Relaxed structures from a DFT study of an O vacancy near the interface of SiO2 on GaN(1-100)

They can include metastable forms and reference structures, such as a clean host or a free molecule. Learned potentials proposed many of the starting structures, and made any amorphous part.

A periodic cell (Ga160H8N160O139Si70, charge +1, net moment 1 μB), relaxed in HSE06:
537
Lattice="12.7344 10.3688 0 -12.7344 10.3688 0 -0.7418 0.9081 25.2844" pbc="T T T"
N -1.842 4.713 0.418
N -1.846 15.088 0.428
Ga -1.842 2.729 0.591
N 4.57 4.824 0.64
N 10.834 9.896 0.639
N -11.271 10.035 0.602
Ga -1.849 13.125 0.63
N 1.382 15.092 0.649
N 4.567 15.189 0.619
Ga 1.388 18.414 0.603
Ga 1.4 2.78 0.697
N -5.022 4.607 0.696
N 1.39 4.738 0.687
Ga -1.815 7.934 0.672
Ga -5.004 8.01 0.701
Ga 1.38 8.005 0.71
Ga 7.728 8.012 0.698
N -1.884 9.894 0.675
N 1.414 9.98 0.653
Ga 1.362 13.139 0.665
N -5.024 14.972 0.701
Ga -1.811 18.313 0.666
Ga -8.189 8.045 0.799
Ga 4.543 8.029 0.822
N -8.106 10.001 0.82
N 4.576 9.989 0.814
Ga -8.14 13.232 0.806
Ga 4.572 13.234 0.779
N -5.026 9.979 0.9
N 7.667 9.982 0.895
Ga -5.005 13.054 0.928
Ga 7.71 13.06 0.925
Ga -0.223 0.235 1.493
Ga -0.264 5.4 1.492
Ga -0.255 15.796 1.475
N -0.237 2.187 1.571
Ga -6.573 5.416 1.648
Ga -3.404 5.358 1.551
Ga 2.969 5.449 1.615
N -3.398 7.308 1.631
N -0.205 7.358 1.612
Ga -0.257 10.61 1.555
N -0.239 12.552 1.589
Ga -3.405 15.737 1.554
Ga 2.958 15.836 1.581
N -3.404 17.684 1.63
N -0.188 17.747 1.59
Ga 6.17 5.411 1.661
N -6.581 7.359 1.683
N 2.921 7.396 1.701
N 6.151 7.358 1.69
Ga -9.744 10.64 1.689
Ga -3.4 10.585 1.744
Ga 2.979 10.645 1.72
Ga 9.326 10.578 1.713
N -3.341 12.527 1.741
N 9.38 12.524 1.708
N -9.752 12.593 1.685
N 2.945 12.584 1.655
N 2.913 17.778 1.666
Ga -6.584 10.625 1.831
Ga 6.121 10.628 1.825
N -6.616 12.564 1.829
N 6.081 12.566 1.813
N -0.234 15.154 3.349
Ga -0.233 2.811 3.419
N -3.393 4.768 3.417
N -0.237 4.776 3.36
N 2.967 4.797 3.448
N -0.218 9.96 3.402
Ga -0.232 13.196 3.431
N -3.392 15.144 3.422
N 2.963 15.169 3.421
Ga -0.206 18.374 3.427
N -0.214 20.338 3.369
Ga -3.377 2.814 3.511
Ga 2.965 2.839 3.51
Ga -6.583 7.99 3.523
Ga -3.394 7.965 3.475
Ga -0.217 7.995 3.455
Ga 2.939 8.009 3.531
Ga 6.152 7.992 3.53
Ga 9.342 7.97 3.47
N -3.389 9.923 3.535
N 9.338 9.929 3.515
N -9.77 9.974 3.494
N 2.952 9.97 3.508
Ga -3.374 13.192 3.534
Ga 2.949 13.217 3.491
N -6.584 15.161 3.497
N 6.145 15.161 3.485
Ga 2.937 18.385 3.498
N -6.587 9.941 3.604
N 6.131 9.944 3.597
Ga -6.586 13.21 3.606
Ga 6.132 13.213 3.594
Ga -1.794 15.789 4.35
Ga 1.348 15.795 4.339
N -1.787 2.175 4.403
N 1.35 2.197 4.377
Ga -4.975 5.413 4.39
Ga -1.8 5.408 4.355
Ga 1.347 5.415 4.352
Ga 4.547 5.43 4.411
N -8.201 7.379 4.42
N -4.98 7.358 4.42
N -1.79 7.359 4.398
N 1.348 7.37 4.423
N 4.538 7.378 4.433
N 7.756 7.363 4.422
Ga -11.386 10.609 4.368
Ga -1.786 10.59 4.402
Ga 1.343 10.613 4.39
Ga 7.757 10.591 4.446
Ga 10.953 10.586 4.376
N -1.78 12.547 4.415
N 1.35 12.568 4.379
N 4.52 12.565 4.443
N 7.758 12.551 4.433
Ga -4.971 15.787 4.397
Ga 4.54 15.803 4.395
N -1.783 17.738 4.386
N 1.352 17.745 4.41
Ga -8.197 10.606 4.456
Ga -4.974 10.59 4.461
Ga 4.533 10.611 4.464
N -4.966 12.55 4.453
N -8.198 12.562 4.456
Ga -1.801 2.822 6.234
Ga 1.358 2.827 6.22
N -4.978 4.779 6.228
N -1.803 4.779 6.202
N 1.36 4.784 6.197
N 4.557 4.788 6.243
Ga -1.786 8.001 6.244
N -11.37 9.969 6.208
N -1.789 9.956 6.233
N 1.364 9.967 6.221
N 10.945 9.96 6.216
Ga -1.798 13.197 6.243
Ga 1.36 13.202 6.221
N -4.975 15.15 6.234
N -1.8 15.153 6.199
N 1.361 15.157 6.188
N 4.554 15.159 6.231
Ga -1.782 18.374 6.234
Ga 1.368 18.382 6.249
Ga -8.193 8.011 6.265
Ga -4.982 8.002 6.261
Ga 1.366 8.01 6.263
Ga 4.544 8.011 6.276
Ga 7.754 8.006 6.261
N -8.192 9.961 6.27
N -4.98 9.955 6.279
N 4.54 9.962 6.273
N 7.752 9.958 6.267
Ga -8.184 13.202 6.275
Ga -4.973 13.196 6.277
Ga 4.545 13.206 6.266
Ga 7.759 13.194 6.263
Ga 2.949 5.425 7.142
N -9.788 12.559 7.145
N 2.947 12.56 7.143
Ga -0.218 15.793 7.147
Ga 2.948 15.798 7.136
Ga 6.16 15.79 7.15
N -0.221 2.187 7.151
Ga -3.384 5.414 7.155
Ga -0.222 5.419 7.151
N -6.592 7.371 7.165
N -3.376 7.366 7.158
N -0.205 7.372 7.206
N 2.95 7.379 7.204
N 6.146 7.373 7.169
Ga -9.79 10.603 7.16
Ga -6.589 10.601 7.164
Ga -3.378 10.6 7.164
Ga -0.211 10.601 7.165
Ga 2.945 10.605 7.167
Ga 6.147 10.603 7.161
Ga 9.358 10.6 7.152
N -6.576 12.559 7.165
N -3.381 12.557 7.183
N -0.217 12.557 7.154
N 6.155 12.561 7.155
N 9.348 12.557 7.175
Ga -6.572 15.791 7.156
Ga -3.38 15.787 7.155
N -3.372 17.739 7.154
N -0.202 17.745 7.199
N 2.949 17.749 7.198
Ga -0.211 20.968 7.153
Ga -0.226 2.83 8.98
N -3.383 4.78 8.995
N -0.222 4.788 8.991
N 2.954 4.79 8.972
Ga -6.593 8.011 9.006
Ga -3.366 8.011 8.989
Ga 6.143 8.012 9.009
N -9.78 9.967 8.988
N -6.591 9.961 8.983
N -3.382 9.967 8.991
N -0.205 9.961 8.992
N 2.956 9.966 8.991
N 6.144 9.963 8.98
N 9.351 9.969 8.983
Ga -9.776 13.2 8.97
Ga -6.571 13.205 8.995
Ga -3.393 13.2 9.022
Ga -0.224 13.203 8.981
Ga 2.961 13.203 8.967
Ga 6.164 13.206 8.988
Ga 9.34 13.198 9.018
N -6.565 15.158 8.993
N -3.381 15.151 8.995
N -0.22 15.16 8.988
N 2.954 15.161 8.967
N 6.169 15.159 8.989
Ga -3.364 18.382 8.987
N -0.206 20.331 8.985
Ga -0.182 8.012 9.06
Ga 2.955 8.021 9.062
Ga -0.181 18.382 9.055
Ga 2.955 18.39 9.056
N -1.803 2.198 9.936
N 1.367 2.175 9.86
Ga -4.966 5.402 9.937
Ga 1.37 5.45 9.908
Ga 4.557 5.436 9.877
N -4.971 7.355 9.859
N 7.765 7.356 9.859
Ga -11.357 10.578 9.933
Ga -8.185 10.59 9.907
Ga -4.998 10.621 9.873
Ga -1.789 10.607 9.909
Ga 1.379 10.579 9.935
Ga 4.551 10.591 9.907
Ga 7.737 10.621 9.871
Ga 10.945 10.606 9.903
N 1.37 12.545 9.856
N -8.171 12.551 9.866
N -4.995 12.578 9.949
N -1.8 12.567 9.936
N 4.565 12.552 9.863
N 7.738 12.578 9.947
Ga -4.966 15.772 9.935
Ga -1.804 15.78 9.949
Ga 1.371 15.823 9.907
Ga 4.557 15.807 9.874
N -1.782 17.734 9.947
Ga -1.806 5.409 9.951
N -8.186 7.388 9.978
N -1.783 7.364 9.95
N 4.55 7.387 9.98
N 1.4 7.396 10.078
N 1.4 17.767 10.076
Ga 1.378 2.868 11.639
Ga -4.957 8.035 11.643
Ga 7.775 8.032 11.644
Ga 1.381 13.242 11.633
N 1.365 4.831 11.715
N 4.563 4.8 11.678
N -8.2 9.958 11.725
N -5.01 9.979 11.669
N -1.783 9.954 11.722
N 4.535 9.957 11.724
N 7.723 9.977 11.668
N 10.95 9.952 11.717
Ga -8.18 13.211 11.667
Ga 4.557 13.215 11.663
N 1.366 15.205 11.716
N 4.563 15.172 11.676
Ga -1.793 2.847 11.774
N -4.941 4.775 11.8
N -1.826 4.796 11.803
Ga -8.154 8.024 11.844
Ga -1.773 8.007 11.771
Ga 4.579 8.022 11.845
N -11.348 9.932 11.756
N 1.389 9.931 11.755
Ga -5.019 13.201 11.811
Ga -1.791 13.218 11.773
Ga 7.716 13.201 11.812
N -4.946 15.144 11.794
N -1.826 15.166 11.8
Ga -1.774 18.373 11.77
Ga 1.414 8.012 12.013
Ga 1.415 18.382 12.013
N -9.782 12.592 12.519
N 2.953 12.597 12.512
N -0.165 2.148 12.613
N -6.477 7.332 12.604
N 6.253 7.332 12.608
N -3.408 7.427 12.646
Ga -3.407 10.583 12.587
Ga 9.328 10.579 12.585
N -3.393 12.516 12.634
N -0.16 12.516 12.602
N 9.339 12.512 12.635
Ga 6.149 15.745 12.648
N -3.41 17.79 12.644
Ga -0.21 5.371 12.744
Ga 2.986 5.406 12.656
Ga -6.597 10.545 12.661
Ga -0.198 10.547 12.686
Ga 6.137 10.545 12.66
Ga -9.772 10.611 12.716
Ga 2.963 10.616 12.711
N -6.639 12.508 12.723
N 6.094 12.507 12.721
Ga -6.586 15.743 12.65
Ga -0.211 15.739 12.746
Ga 2.989 15.783 12.658
Ga -0.203 20.917 12.686
Ga -3.385 5.447 12.814
Ga -3.392 15.81 12.806
N -0.239 7.326 12.904
N -0.238 17.694 12.903
N 3.105 7.367 13.102
N 3.111 17.743 13.105
H -3.365 12.787 13.616
H 9.37 12.778 13.619
Si 0.043 2.771 14.24
O -0.163 4.351 14.244
O 2.891 4.441 14.156
Si -6.349 7.965 14.247
O -6.63 9.534 14.18
O 6.1 9.537 14.181
O -3.568 9.779 14.184
O 9.168 9.772 14.181
H -9.846 10.266 14.197
H 2.885 10.283 14.193
Si 0.043 13.13 14.231
Si -9.836 13.225 14.161
Si 2.895 13.23 14.154
O -0.187 14.707 14.243
O -6.745 14.775 14.178
O 2.883 14.814 14.153
O 5.983 14.774 14.173
Si -3.511 18.548 14.249
Si 6.379 7.968 14.251
Si -3.509 8.186 14.25
O -0.214 9.618 14.261
Si -6.973 13.206 14.327
Si 5.754 13.206 14.325
O -0.235 19.99 14.26
Si -0.577 8.084 14.508
Si -0.582 18.451 14.507
O -3.23 5.097 14.603
O -3.292 15.412 14.586
O 1.509 2.295 14.775
O -8.456 12.716 14.815
O 1.509 12.666 14.771
O 4.271 12.717 14.81
O -7.508 7.074 14.935
O 5.215 7.089 14.945
Si 3.639 7.487 14.876
O -4.895 7.606 14.885
O 7.835 7.604 14.885
O -2.12 7.771 14.937
Si 3.656 17.865 14.886
O -2.124 18.121 14.931
O -1.078 12.294 15.039
O -1.097 1.976 15.06
O -6.052 12.538 15.44
O 6.659 12.538 15.449
O -8.994 8.921 15.701
O 3.681 8.922 15.676
O 2.862 6.457 15.843
O 0.173 7.401 15.757
O 2.865 16.836 15.838
O 0.175 17.771 15.751
Si -3.361 4.775 16.171
Si -3.378 15.095 16.157
O -4.82 4.174 16.462
O -4.833 14.527 16.539
Si -1.355 2.365 16.602
O -2.317 3.63 16.631
Si -1.365 12.679 16.574
O -2.361 13.912 16.572
Si -5.473 13.094 16.834
Si 7.282 13.123 16.811
O 8.269 11.914 17.145
O -4.505 11.871 17.188
O 0.032 13.112 17.244
O -3.09 16.253 17.243
O 0.059 2.763 17.255
O -3.176 5.934 17.291
Si -8.785 9.162 17.309
Si 3.902 9.177 17.273
Si 0.113 7.59 17.373
O -1.957 11.426 17.397
O 10.793 11.474 17.417
Si 0.13 17.975 17.367
Si 2.801 6.428 17.47
Si 2.807 16.795 17.467
O 0.417 9.162 17.604
O 0.465 19.542 17.574
O -9.873 10.308 17.668
O 2.805 10.307 17.662
O 1.261 6.595 17.933
O 1.266 16.961 17.924
O -9.082 7.709 17.973
O 3.627 7.732 17.97
O 5.3 9.645 17.969
O -7.399 9.601 18.057
O -6.467 13.344 18.065
O 6.335 13.407 18.072
O 3.45 15.476 18.136
O 3.442 5.118 18.153
O -1.233 7.289 18.188
Si -3.353 11.505 18.208
Si 9.379 11.504 18.197
O -1.227 17.694 18.174
Si -11.241 10.008 18.48
Si 1.447 10.01 18.488
Si -2.593 16.951 18.602
Si -2.604 6.578 18.65
Si 0.457 2.523 18.798
O 9.05 10.073 18.781
Si 0.454 12.904 18.782
O -3.644 10.108 18.887
O -11.884 11.356 19.04
O 1.666 3.485 19.115
O 0.798 11.355 19.055
O 1.699 13.819 19.073
O -3.777 17.929 19.091
O -3.716 7.595 19.232
Si 3.111 4.065 19.347
O 9.428 12.641 19.349
O -3.269 12.69 19.309
Si 3.14 14.411 19.32
O -8.567 13.234 19.449
O 4.197 13.206 19.392
Si 5.676 9.888 19.55
Si -6.986 12.963 19.534
Si 5.782 12.969 19.511
Si -7.064 9.87 19.647
O 1.85 9.064 19.72
O -0.732 13.388 19.748
O 1.886 19.411 19.69
O -0.758 2.95 19.751
Si 8.581 8.941 19.808
O 6.097 11.422 19.783
O -2.276 5.63 19.946
Si -4.11 8.984 19.92
O -6.686 11.423 19.857
O -2.291 16.044 19.935
O 6.966 9.012 20.01
O -5.722 9.059 20.132
Si -2.108 2.417 20.43
Si -2.1 12.879 20.406
O 4.36 9.623 20.488
O -8.377 9.573 20.57
O -6.295 13.822 20.729
O 3.089 4.76 20.796
Si 2.988 8.834 20.812
O 6.426 13.795 20.752
O 3.133 15.072 20.785
Si -9.786 8.798 20.858
O 3.343 17.624 20.933
O 3.35 7.301 20.976
O 10.924 11.303 20.959
O -1.787 11.418 20.995
O -4.544 5.345 21.156
O 5.477 5.83 21.236
O 9.441 9.125 21.183
O -4.564 15.764 21.167
O 5.496 16.187 21.232
Si -2.946 5.099 21.329
O -3.2 9.204 21.287
Si -2.962 15.532 21.322
O -2.597 3.525 21.494
Si 3.885 5.916 21.543
O -2.617 13.954 21.476
Si -6.026 15.185 21.544
Si 6.72 15.168 21.545
Si 3.896 16.263 21.523
O -0.514 9.263 21.823
Si -1.948 10.072 21.839
O -0.673 19.37 21.784
Si -2.011 20.302 21.784
O -10.664 9.161 22.155
O 2.17 9.255 22.166
O -2.378 5.797 22.716
O -2.382 16.19 22.715
Si 0.733 9.268 22.835
Si 0.589 19.663 22.793
O 3.475 5.795 23.115
O -12.416 10.877 23.128
O 3.495 16.146 23.099
O -6.019 15.057 23.168
O 6.75 15.061 23.169
O 10.497 10.444 23.294
O -1.995 10.586 23.373
O -4.455 11.009 23.836
O 8.174 11.063 23.829
O 2.524 11.203 23.836
O -10.092 11.276 23.848
O 5.366 11.049 23.883
O -7.276 11.07 23.888
O -4.457 6.64 23.968
O -4.469 16.99 23.966
Si -2.853 6.488 24.113
O -7.104 6.812 24.129
O 5.621 6.813 24.142
Si -2.863 16.859 24.117
O 0.59 8.492 24.198
O 0.552 18.799 24.153
Si -5.822 5.868 24.255
Si -2.956 11.444 24.337
Si 9.714 11.41 24.281
Si -11.628 11.661 24.265
O 0.625 13.089 24.344
Si -5.834 16.227 24.259
O -2.687 2.607 24.364
O 0.794 2.854 24.373
Si 4.035 6.607 24.383
O -2.277 7.951 24.372
Si 1.026 11.556 24.35
O -2.66 13.009 24.402
Si 4.04 16.979 24.36
O -2.302 18.314 24.387
O -9.257 8.085 24.519
O 3.456 8.081 24.537
H -5.706 8.735 24.469
H 7.017 8.733 24.467
Si -5.833 11.517 24.537
Si 6.808 11.527 24.538
Si 3.965 11.632 24.491
Si -8.681 11.665 24.498
O 3.936 13.221 24.518
O -5.72 13.088 24.65
O -8.62 13.257 24.55
O 6.828 13.101 24.653
H 0.685 5.961 25.001
H 0.666 16.357 24.976
